Relaxed structures: bilayer Cu3Te2O6Br2

The layers stand free in vacuum.

One layer alone (2 Br, 3 Cu, 6 O and 2 Te atoms), relaxed in r2SCAN+rVV10:
13
Lattice="5.5891 0.0078 0 -3.4822 5.1689 0 0 0 29.16" pbc="T T F"
Br 3.561 2.4 15.627
Te 0.267 0.18 16.418
O 0.455 1.777 17.45
Cu -0.635 3.33 17.433
O -1.665 4.923 17.45
O 1.121 4.513 17.472
Cu 2.06 1.388 18.477
O 3.668 1.001 19.502
O 2.305 3.024 19.502
O -0.48 3.435 19.478
Cu 1.274 4.616 19.519
Te -1.733 2.59 20.534
Br 0.561 0.378 21.324
